Relaxed structures: amorphous Al0.6Pr0.4O1.5 on GaN

The learned potential PET-MAD made the insulator by melting and quenching. DFT then relaxed each cell, the stacks only partly.

A periodic stack with two interfaces, and hydrogen caps where the channel is cut (Al28Ga120H18N120O78Pr18), relaxed in r2SCAN:
382
Lattice="9.5674 5.5237 0 -9.5674 5.5237 0 0 0 47.1284" pbc="T T T"
Ga 0.011 0.023 0.005
Ga -4.747 2.778 0.021
Ga 6.459 5.514 0.008
Ga -3.166 5.55 -0.001
Ga -4.774 8.272 0.021
Ga -6.358 5.543 0.109
Ga 3.242 5.562 0.086
Ga 1.623 8.351 0.052
N -3.152 1.847 0.638
N -0.03 1.883 0.592
N 1.638 4.614 0.608
N 4.834 4.605 0.628
N -1.53 4.692 0.605
N -3.152 7.393 0.61
N 3.181 1.863 0.684
N -4.756 4.605 0.67
N -7.962 4.653 0.698
N 0.048 7.392 0.651
N 3.214 7.411 0.654
N -1.557 10.128 0.654
Ga -3.179 1.842 2.586
Ga -0.008 1.849 2.566
Ga 3.184 1.848 2.612
Ga -7.976 4.61 2.622
Ga -4.779 4.601 2.61
Ga -1.582 4.618 2.567
Ga 1.593 4.603 2.578
Ga 4.795 4.6 2.593
Ga -3.181 7.369 2.577
Ga 0.002 7.365 2.587
Ga 3.192 7.378 2.607
Ga -1.589 10.125 2.595
N 0 0 3.237
N -4.784 2.762 3.237
N -1.595 2.762 3.237
N 1.595 2.762 3.237
N 4.784 2.762 3.237
N -6.378 5.524 3.237
N -3.189 5.524 3.237
N 0 5.524 3.237
N 3.189 5.524 3.237
N 6.378 5.524 3.237
N -1.595 8.286 3.237
N 1.595 8.286 3.237
Ga 0 0 5.194
Ga -4.784 2.762 5.194
Ga -1.595 2.762 5.194
Ga 1.595 2.762 5.194
Ga 4.784 2.762 5.194
Ga -6.378 5.524 5.194
Ga -3.189 5.524 5.194
Ga 0 5.524 5.194
Ga 3.189 5.524 5.194
Ga 6.378 5.524 5.194
Ga -1.595 8.286 5.194
Ga 1.595 8.286 5.194
N -3.189 1.841 5.835
N 0 1.841 5.835
N 3.189 1.841 5.835
N -7.973 4.603 5.835
N -4.784 4.603 5.835
N -1.595 4.603 5.835
N 1.595 4.603 5.835
N 4.784 4.603 5.835
N 7.973 4.603 5.835
N -3.189 7.365 5.835
N 0 7.365 5.835
N 3.189 7.365 5.835
Ga -3.189 1.841 7.792
Ga 0 1.841 7.792
Ga 3.189 1.841 7.792
Ga -7.973 4.603 7.792
Ga -4.784 4.603 7.792
Ga -1.595 4.603 7.792
Ga 1.595 4.603 7.792
Ga 4.784 4.603 7.792
Ga 7.973 4.603 7.792
Ga -3.189 7.365 7.792
Ga 0 7.365 7.792
Ga 3.189 7.365 7.792
N 0 0 8.432
N -4.784 2.762 8.432
N -1.595 2.762 8.432
N 1.595 2.762 8.432
N 4.784 2.762 8.432
N -6.378 5.524 8.432
N -3.189 5.524 8.432
N 0 5.524 8.432
N 3.189 5.524 8.432
N 6.378 5.524 8.432
N -1.595 8.286 8.432
N 1.595 8.286 8.432
Ga 0 0 10.389
Ga -4.784 2.762 10.389
Ga -1.595 2.762 10.389
Ga 1.595 2.762 10.389
Ga 4.784 2.762 10.389
Ga -6.378 5.524 10.389
Ga -3.189 5.524 10.389
Ga 0 5.524 10.389
Ga 3.189 5.524 10.389
Ga 6.378 5.524 10.389
Ga -1.595 8.286 10.389
Ga 1.595 8.286 10.389
N -3.189 1.841 11.029
N 0 1.841 11.029
N 3.189 1.841 11.029
N -7.973 4.603 11.029
N -4.784 4.603 11.029
N -1.595 4.603 11.029
N 1.595 4.603 11.029
N 4.784 4.603 11.029
N 7.973 4.603 11.029
N -3.189 7.365 11.029
N 0 7.365 11.029
N 3.189 7.365 11.029
H -3.189 1.841 12.049
H 0 1.841 12.049
H 3.189 1.841 12.049
H -7.973 4.603 12.049
H -1.595 4.603 12.049
H 4.784 4.603 12.049
H -3.189 7.365 12.049
H 0 7.365 12.049
H 3.189 7.365 12.049
H -3.189 1.841 16.009
H 0 1.841 16.009
H 3.189 1.841 16.009
H -7.973 4.603 16.009
H -1.595 4.603 16.009
H 4.784 4.603 16.009
H -3.189 7.365 16.009
H 0 7.365 16.009
H 3.189 7.365 16.009
N -3.189 1.841 17.029
N 0 1.841 17.029
N 3.189 1.841 17.029
N -7.973 4.603 17.029
N -4.784 4.603 17.029
N -1.595 4.603 17.029
N 1.595 4.603 17.029
N 4.784 4.603 17.029
N 7.973 4.603 17.029
N -3.189 7.365 17.029
N 0 7.365 17.029
N 3.189 7.365 17.029
Ga 0 0 17.669
Ga -4.784 2.762 17.669
Ga -1.595 2.762 17.669
Ga 1.595 2.762 17.669
Ga 4.784 2.762 17.669
Ga -6.378 5.524 17.669
Ga -3.189 5.524 17.669
Ga 0 5.524 17.669
Ga 3.189 5.524 17.669
Ga 6.378 5.524 17.669
Ga -1.595 8.286 17.669
Ga 1.595 8.286 17.669
N 0 0 19.626
N -4.784 2.762 19.626
N -1.595 2.762 19.626
N 1.595 2.762 19.626
N 4.784 2.762 19.626
N -6.378 5.524 19.626
N -3.189 5.524 19.626
N 0 5.524 19.626
N 3.189 5.524 19.626
N 6.378 5.524 19.626
N -1.595 8.286 19.626
N 1.595 8.286 19.626
Ga -3.189 1.841 20.266
Ga 0 1.841 20.266
Ga 3.189 1.841 20.266
Ga -7.973 4.603 20.266
Ga -4.784 4.603 20.266
Ga -1.595 4.603 20.266
Ga 1.595 4.603 20.266
Ga 4.784 4.603 20.266
Ga 7.973 4.603 20.266
Ga -3.189 7.365 20.266
Ga 0 7.365 20.266
Ga 3.189 7.365 20.266
N -3.189 1.841 22.223
N 0 1.841 22.223
N 3.189 1.841 22.223
N -7.973 4.603 22.223
N -4.784 4.603 22.223
N -1.595 4.603 22.223
N 1.595 4.603 22.223
N 4.784 4.603 22.223
N 7.973 4.603 22.223
N -3.189 7.365 22.223
N 0 7.365 22.223
N 3.189 7.365 22.223
Ga 0 0 22.863
Ga -4.784 2.762 22.863
Ga -1.595 2.762 22.863
Ga 1.595 2.762 22.863
Ga 4.784 2.762 22.863
Ga -6.378 5.524 22.863
Ga -3.189 5.524 22.863
Ga 0 5.524 22.863
Ga 3.189 5.524 22.863
Ga 6.378 5.524 22.863
Ga -1.595 8.286 22.863
Ga 1.595 8.286 22.863
N 0 0 24.82
N -4.784 2.762 24.82
N -1.595 2.762 24.82
N 1.595 2.762 24.82
N 4.784 2.762 24.82
N -6.378 5.524 24.82
N -3.189 5.524 24.82
N 0 5.524 24.82
N 3.189 5.524 24.82
N 6.378 5.524 24.82
N -1.595 8.286 24.82
N 1.595 8.286 24.82
Ga 3.185 1.845 25.443
Ga 4.779 4.599 25.439
Ga 3.179 7.364 25.434
Ga -3.168 1.839 25.459
Ga -0.007 1.834 25.504
Ga -4.778 4.604 25.474
Ga -1.599 4.602 25.509
Ga 1.587 4.595 25.464
Ga -3.187 7.353 25.487
Ga -0.006 7.37 25.483
Ga -1.595 10.118 25.459
Ga 1.59 10.124 25.463
N 3.177 1.834 27.373
N -4.792 4.553 27.438
N 1.57 4.564 27.422
N 4.754 4.573 27.383
N -3.216 7.313 27.449
N 3.161 7.328 27.358
N 6.424 7.331 27.404
N -0.025 7.38 27.439
N -1.632 10.075 27.392
N 1.59 10.108 27.402
N -0.017 1.789 27.455
N -1.602 4.608 27.471
Ga 4.791 8.199 27.924
Ga -6.399 5.517 27.985
Ga 3.16 5.489 27.976
Ga 6.375 5.49 27.976
Ga -4.811 8.251 27.994
Ga 1.568 2.719 28.073
Ga 0.002 5.527 28.061
Ga -1.633 8.261 28.104
Ga 1.597 8.29 28.058
Ga -0.032 10.964 28.092
Ga -1.582 2.762 28.196
Ga -3.216 5.478 28.184
O 6.018 5.238 29.828
O -6.282 5.722 29.817
O 4.851 7.86 29.752
O 1.771 2.522 29.895
O 4.703 2.729 29.936
O 0.269 5.75 29.894
O 3.172 5.669 29.877
O 1.715 8.164 29.897
O -0.145 10.641 29.871
O -1.393 2.876 29.985
O -3.312 5.309 30.023
O -1.941 8.311 29.957
Al 6.173 3.585 30.537
Al 4.736 6.28 30.486
Al 1.742 6.496 30.549
Al -6.321 7.349 30.534
Pr -5.126 4.139 31.013
Pr 0.002 1.437 31.185
Pr -1.436 5.236 31.419
Pr -0.071 8.75 31.566
O 6.152 3.923 32.241
O 4.707 6.391 32.202
O 1.519 6.869 32.215
O -6.45 7.062 32.242
O -0.436 3.409 32.628
O 7.427 6.589 32.699
O 0.504 10.591 32.717
O -3.24 3.868 32.79
Al 6.058 5.544 33.023
O -1.378 7.072 32.963
Al -1.956 2.697 33.228
O -6.013 3.653 33.194
Pr 4.581 2.744 33.748
O 2.801 4.293 33.829
Al -4.53 4.168 33.978
Pr 3.041 6.532 34.019
Pr -7.288 5.518 34.056
O -4.793 5.858 34.26
O 5.319 5.173 34.575
Pr 0.814 3.683 34.717
O -1.527 2.844 34.884
O 0.69 5.819 35.326
Pr -1.439 7.051 35.291
O 2.765 2.085 35.541
O -4.31 3.513 35.561
O -3.751 7.896 35.832
Al -2.665 3.316 36.046
O -7.038 4.784 36.214
O -2.114 4.956 36.603
O 3.459 6.479 36.629
Pr 4.558 4.35 36.687
Pr -4.868 5.817 36.678
O -0.084 8.176 36.85
O 0.332 1.568 36.953
Al 1.974 2.121 37.113
O -2.691 2.108 37.289
O 2.101 3.81 37.642
Pr 1.368 6.382 37.577
Pr 0.929 9.997 37.827
Al -1.117 1.726 37.94
O -6.868 6.597 38.325
Al -2.152 4.538 38.355
Pr 4.669 7.733 38.351
O -3.905 4.338 38.457
O 5.453 5.262 38.516
O 8.344 5.673 38.704
O -0.937 3.296 38.825
O -4.254 7.204 38.786
O 2.303 8.315 38.808
O -1.537 5.968 39.246
Al 6.9 5.074 39.486
Al -5.748 6.901 39.601
Al -2.841 7.116 39.772
O 1.532 5.796 39.97
Pr 1.156 3.574 40.052
O -2.588 8.856 40.257
O 3.325 2.615 40.75
O -5.876 5.6 40.823
O -0.001 9.726 40.815
O 6.313 5.986 40.879
O -4.703 2.971 40.951
Al -1.305 5.581 41.093
O -3.124 5.824 41.128
Pr 1.589 7.805 41.064
Al -4.494 4.67 41.491
O -0.781 7.172 41.492
O 0.99 1.502 41.578
O -0.464 4.22 41.709
Al -1.332 8.812 41.748
Pr 4.94 4.174 41.928
Al -6.874 6.595 41.948
Al 5.805 7.324 41.893
Al -9.249 5.374 42.097
O -7.655 5.178 42.936
O -2.637 9.245 42.924
O -2.816 2.831 42.957
O 8.505 5.927 43.042
O 4.82 6.305 42.98
O 1.594 6.977 43.242
O -5.861 7.211 43.242
O -0.122 9.087 43.242
O -4.583 4.772 43.268
O 2.785 4.254 43.352
Pr -0.505 2.608 43.468
Al 2.115 5.66 44.226
Al -1.516 10.042 44.223
Al 3.087 2.88 44.41
Al -3.42 3.773 44.396
Al 0.335 7.731 44.401
Al -4.988 6.112 44.453
Al -7.924 4.769 44.643
Al 5.079 6.409 44.687
O 1.558 2.769 45.243
O 6.525 5.461 45.236
O 0.578 5.971 45.244
O -1.827 3.264 45.281
O -3.55 5.408 45.327
O -5.033 7.936 45.348
O 5.076 8.094 45.285
O -1.236 8.408 45.279
O 1.599 8.644 45.339
O 0.08 10.934 45.291
O -6.451 5.496 45.369
O 3.52 5.765 45.366
Ga 0.092 5.59 47.042
Ga 1.588 2.756 47.103
Ga -1.611 2.853 47.062
Ga -1.536 8.298 47.088

A periodic stack with two interfaces, and hydrogen caps where the channel is cut (Al28Ga120H18N120O78Pr18), relaxed in r2SCAN:
382
Lattice="9.5674 5.5237 0 -9.5674 5.5237 0 0 0 47.6655" pbc="T T T"
Ga -0.026 0.064 0.037
Ga -4.827 2.805 0.015
Ga -1.605 2.774 0.039
Ga 1.587 2.77 0.072
Ga -6.386 5.526 0.139
Ga 6.322 5.559 0.051
Ga -4.785 8.264 0.069
Ga 1.565 8.3 0.057
N -3.227 1.881 0.626
N -4.757 4.646 0.646
N 1.551 4.611 0.649
N 4.758 4.599 0.644
N 7.943 4.654 0.646
N -3.157 7.377 0.579
N -0.055 7.409 0.592
N 3.173 7.35 0.644
N 3.175 1.847 0.705
N -0.014 1.882 0.695
N -8.011 4.631 0.664
N -1.61 4.611 0.651
Ga -3.174 7.361 2.548
Ga -3.193 1.849 2.591
Ga -0.003 1.847 2.618
Ga 3.188 1.845 2.632
Ga -4.766 4.611 2.59
Ga -1.599 4.608 2.583
Ga 1.586 4.607 2.592
Ga 4.778 4.603 2.596
Ga 7.969 4.601 2.583
Ga -0.017 7.373 2.561
Ga 3.19 7.359 2.589
Ga 1.584 10.13 2.612
N 0 0 3.237
N -4.784 2.762 3.237
N -1.595 2.762 3.237
N 1.595 2.762 3.237
N 4.784 2.762 3.237
N -6.378 5.524 3.237
N -3.189 5.524 3.237
N 0 5.524 3.237
N 3.189 5.524 3.237
N 6.378 5.524 3.237
N -1.595 8.286 3.237
N 1.595 8.286 3.237
Ga 0 0 5.194
Ga -4.784 2.762 5.194
Ga -1.595 2.762 5.194
Ga 1.595 2.762 5.194
Ga 4.784 2.762 5.194
Ga -6.378 5.524 5.194
Ga -3.189 5.524 5.194
Ga 0 5.524 5.194
Ga 3.189 5.524 5.194
Ga 6.378 5.524 5.194
Ga -1.595 8.286 5.194
Ga 1.595 8.286 5.194
N -3.189 1.841 5.835
N 0 1.841 5.835
N 3.189 1.841 5.835
N -7.973 4.603 5.835
N -4.784 4.603 5.835
N -1.595 4.603 5.835
N 1.595 4.603 5.835
N 4.784 4.603 5.835
N 7.973 4.603 5.835
N -3.189 7.365 5.835
N 0 7.365 5.835
N 3.189 7.365 5.835
Ga -3.189 1.841 7.792
Ga 0 1.841 7.792
Ga 3.189 1.841 7.792
Ga -7.973 4.603 7.792
Ga -4.784 4.603 7.792
Ga -1.595 4.603 7.792
Ga 1.595 4.603 7.792
Ga 4.784 4.603 7.792
Ga 7.973 4.603 7.792
Ga -3.189 7.365 7.792
Ga 0 7.365 7.792
Ga 3.189 7.365 7.792
N 0 0 8.432
N -4.784 2.762 8.432
N -1.595 2.762 8.432
N 1.595 2.762 8.432
N 4.784 2.762 8.432
N -6.378 5.524 8.432
N -3.189 5.524 8.432
N 0 5.524 8.432
N 3.189 5.524 8.432
N 6.378 5.524 8.432
N -1.595 8.286 8.432
N 1.595 8.286 8.432
Ga 0 0 10.389
Ga -4.784 2.762 10.389
Ga -1.595 2.762 10.389
Ga 1.595 2.762 10.389
Ga 4.784 2.762 10.389
Ga -6.378 5.524 10.389
Ga -3.189 5.524 10.389
Ga 0 5.524 10.389
Ga 3.189 5.524 10.389
Ga 6.378 5.524 10.389
Ga -1.595 8.286 10.389
Ga 1.595 8.286 10.389
N -3.189 1.841 11.029
N 0 1.841 11.029
N 3.189 1.841 11.029
N -7.973 4.603 11.029
N -4.784 4.603 11.029
N -1.595 4.603 11.029
N 1.595 4.603 11.029
N 4.784 4.603 11.029
N 7.973 4.603 11.029
N -3.189 7.365 11.029
N 0 7.365 11.029
N 3.189 7.365 11.029
H -3.189 1.841 12.049
H 0 1.841 12.049
H 3.189 1.841 12.049
H -7.973 4.603 12.049
H -1.595 4.603 12.049
H 4.784 4.603 12.049
H -3.189 7.365 12.049
H 0 7.365 12.049
H 3.189 7.365 12.049
H -3.189 1.841 16.009
H 0 1.841 16.009
H 3.189 1.841 16.009
H -7.973 4.603 16.009
H -1.595 4.603 16.009
H 4.784 4.603 16.009
H -3.189 7.365 16.009
H 0 7.365 16.009
H 3.189 7.365 16.009
N -3.189 1.841 17.029
N 0 1.841 17.029
N 3.189 1.841 17.029
N -7.973 4.603 17.029
N -4.784 4.603 17.029
N -1.595 4.603 17.029
N 1.595 4.603 17.029
N 4.784 4.603 17.029
N 7.973 4.603 17.029
N -3.189 7.365 17.029
N 0 7.365 17.029
N 3.189 7.365 17.029
Ga 0 0 17.669
Ga -4.784 2.762 17.669
Ga -1.595 2.762 17.669
Ga 1.595 2.762 17.669
Ga 4.784 2.762 17.669
Ga -6.378 5.524 17.669
Ga -3.189 5.524 17.669
Ga 0 5.524 17.669
Ga 3.189 5.524 17.669
Ga 6.378 5.524 17.669
Ga -1.595 8.286 17.669
Ga 1.595 8.286 17.669
N 0 0 19.626
N -4.784 2.762 19.626
N -1.595 2.762 19.626
N 1.595 2.762 19.626
N 4.784 2.762 19.626
N -6.378 5.524 19.626
N -3.189 5.524 19.626
N 0 5.524 19.626
N 3.189 5.524 19.626
N 6.378 5.524 19.626
N -1.595 8.286 19.626
N 1.595 8.286 19.626
Ga -3.189 1.841 20.266
Ga 0 1.841 20.266
Ga 3.189 1.841 20.266
Ga -7.973 4.603 20.266
Ga -4.784 4.603 20.266
Ga -1.595 4.603 20.266
Ga 1.595 4.603 20.266
Ga 4.784 4.603 20.266
Ga 7.973 4.603 20.266
Ga -3.189 7.365 20.266
Ga 0 7.365 20.266
Ga 3.189 7.365 20.266
N -3.189 1.841 22.223
N 0 1.841 22.223
N 3.189 1.841 22.223
N -7.973 4.603 22.223
N -4.784 4.603 22.223
N -1.595 4.603 22.223
N 1.595 4.603 22.223
N 4.784 4.603 22.223
N 7.973 4.603 22.223
N -3.189 7.365 22.223
N 0 7.365 22.223
N 3.189 7.365 22.223
Ga 0 0 22.863
Ga -4.784 2.762 22.863
Ga -1.595 2.762 22.863
Ga 1.595 2.762 22.863
Ga 4.784 2.762 22.863
Ga -6.378 5.524 22.863
Ga -3.189 5.524 22.863
Ga 0 5.524 22.863
Ga 3.189 5.524 22.863
Ga 6.378 5.524 22.863
Ga -1.595 8.286 22.863
Ga 1.595 8.286 22.863
N 0 0 24.82
N -4.784 2.762 24.82
N -1.595 2.762 24.82
N 1.595 2.762 24.82
N 4.784 2.762 24.82
N -6.378 5.524 24.82
N -3.189 5.524 24.82
N 0 5.524 24.82
N 3.189 5.524 24.82
N 6.378 5.524 24.82
N -1.595 8.286 24.82
N 1.595 8.286 24.82
Ga -7.971 4.605 25.439
Ga 1.588 4.602 25.437
Ga 0.001 7.355 25.441
Ga 3.199 7.371 25.434
Ga 0.005 1.839 25.464
Ga -4.777 4.599 25.491
Ga -1.598 4.6 25.464
Ga 4.801 4.597 25.476
Ga 7.97 4.605 25.451
Ga -6.369 7.369 25.483
Ga -3.204 7.367 25.476
Ga 6.377 7.357 25.515
N 0.044 1.806 27.413
N -1.594 4.587 27.394
N 1.594 4.594 27.376
N 4.815 4.602 27.415
N 0.011 7.315 27.392
N -6.347 7.364 27.442
N -3.213 7.372 27.433
N 3.213 7.369 27.367
N -1.574 10.1 27.38
N 1.613 10.101 27.369
N -4.754 4.591 27.465
N 6.382 7.334 27.495
Ga 3.208 5.525 27.902
Ga 1.599 8.252 27.939
Ga 1.625 2.751 28.022
Ga -6.368 5.518 28.046
Ga 0.003 5.478 28.037
Ga -1.586 8.254 27.959
Ga 0.015 11.013 27.985
Ga -1.576 2.735 28.092
Ga -3.16 5.526 28.066
Ga 4.79 8.27 28.133
Ga 4.796 2.788 28.18
Ga 6.408 5.479 28.171
O -1.228 2.754 29.834
O 3.135 5.619 29.775
O -1.448 8.113 29.835
O 1.742 8.241 29.823
O 0.078 10.549 29.836
O 1.688 3.17 29.883
O 6.718 5.108 29.919
O -6.585 5.376 29.858
O -0.179 5.378 29.942
O -3.011 5.707 29.92
O 4.542 3.04 29.982
O 4.485 8.233 29.97
Al 1.65 9.927 30.428
Al 0.055 3.621 30.545
Al 3.18 3.978 30.507
Al 3.11 7.254 30.489
Al -1.44 9.824 30.479
Al -1.516 6.459 30.559
Pr -4.596 4.752 31.407
O 1.732 9.981 32.137
O 0.287 3.228 32.214
O 3.357 4.236 32.232
O 2.768 7.073 32.162
O -1.361 9.536 32.183
O -1.432 6.542 32.27
O -5.29 6.732 32.522
Pr 5.613 3.403 32.653
O -3.204 3.567 32.691
Pr 1.575 1.271 32.756
Al 2.761 5.627 33.203
Pr 0.596 7.991 33.212
Pr -1.151 4.547 33.537
Al 8.157 4.905 33.73
O 6.515 5.436 33.685
O 1.149 5.723 33.921
O -0.028 0.36 34.143
Al -5.214 6.568 34.279
Pr 5.726 7.526 34.29
O 3.85 5.959 34.515
O -4.866 4.918 34.7
O -6.874 7.029 34.733
O -4.056 7.832 34.716
O -1.155 9.05 34.839
O 1.639 8.432 35.189
O -1.953 3.032 35.282
O -1.593 5.76 35.582
Pr 2.429 6.559 36.223
Pr 0.597 10.197 36.206
Al -5.127 4.374 36.301
Al -2.046 4.294 36.429
Pr -2.358 7.745 36.361
O 4.382 8.14 36.49
Pr 2.142 2.212 36.849
O -6.418 5.212 37.127
O -3.611 4.551 37.227
O 1.64 4.433 37.522
O 0.395 1.047 37.623
O 0.316 6.855 37.801
O -1.035 9.298 37.785
O -1.274 4.507 38.041
O 3.906 2.736 38.131
Al 4.876 7.655 38.177
Al 0.291 5.196 38.317
O 3.769 6.31 38.295
O 6.508 7.237 38.403
Al 0.111 8.325 38.715
O 1.517 9.305 38.724
Al -6.56 4.617 38.796
Al -2.845 5 38.796
O -3.396 6.646 38.812
Pr 8.232 6.11 39.105
O -5.18 3.527 39.35
Al -4.998 7.164 39.339
Pr 3.209 4.564 39.498
O -6.317 6.02 39.806
O 0.719 5.039 40.053
O -2.667 4.285 40.374
O 7.323 4.278 40.42
O -0.176 7.759 40.399
O 4.635 2.807 40.623
Al -4.254 3.805 40.952
Al 0.927 6.516 41.077
O -0.772 1.614 41.217
O 2.664 6.566 41.152
Al 5.917 3.722 41.307
Al -1.133 8.851 41.449
Pr -0.737 3.89 41.814
O 4.886 4.985 41.933
O 5.347 7.84 41.864
O -4.725 5.145 41.968
Al 4.15 6.585 42.04
O 0.047 9.992 42.014
Pr -7.028 5.562 42.23
O -2.589 8.264 42.411
Al -0.58 0.487 42.552
O 0.212 6.116 42.597
O 0.759 1.078 43.537
O -2.394 4.298 43.49
Pr -3.586 6.357 43.544
O 2.87 9.29 43.54
O -5.863 7.191 43.629
O 7.6 5.829 43.651
O 3.925 6.533 43.774
O -0.01 3.567 44.011
Pr -3.538 2.283 44.224
Pr 4.674 4.431 44.48
Pr 1.57 6.548 44.467
Al 0.175 2.024 44.942
Al -1.308 4.468 45.007
Al -6.497 3.824 45.226
Al 7.868 5.02 45.224
Al -6.403 7.141 45.281
O -2.826 5.401 45.718
O -1.751 8.864 45.709
O -1.479 2.815 45.83
O -5.008 3.04 45.849
O 3.023 5.202 45.839
O -0.106 5.556 45.817
O 6.252 5.636 45.828
O -0.34 0.398 45.894
O 1.668 2.342 45.906
O -6.406 5.481 45.908
O -5.015 8.05 45.916
O 1.738 8.4 45.9
Ga -3.151 5.538 47.531
Ga -1.625 8.372 47.493
Ga 3.147 5.494 47.641
Ga -0.041 5.55 47.656
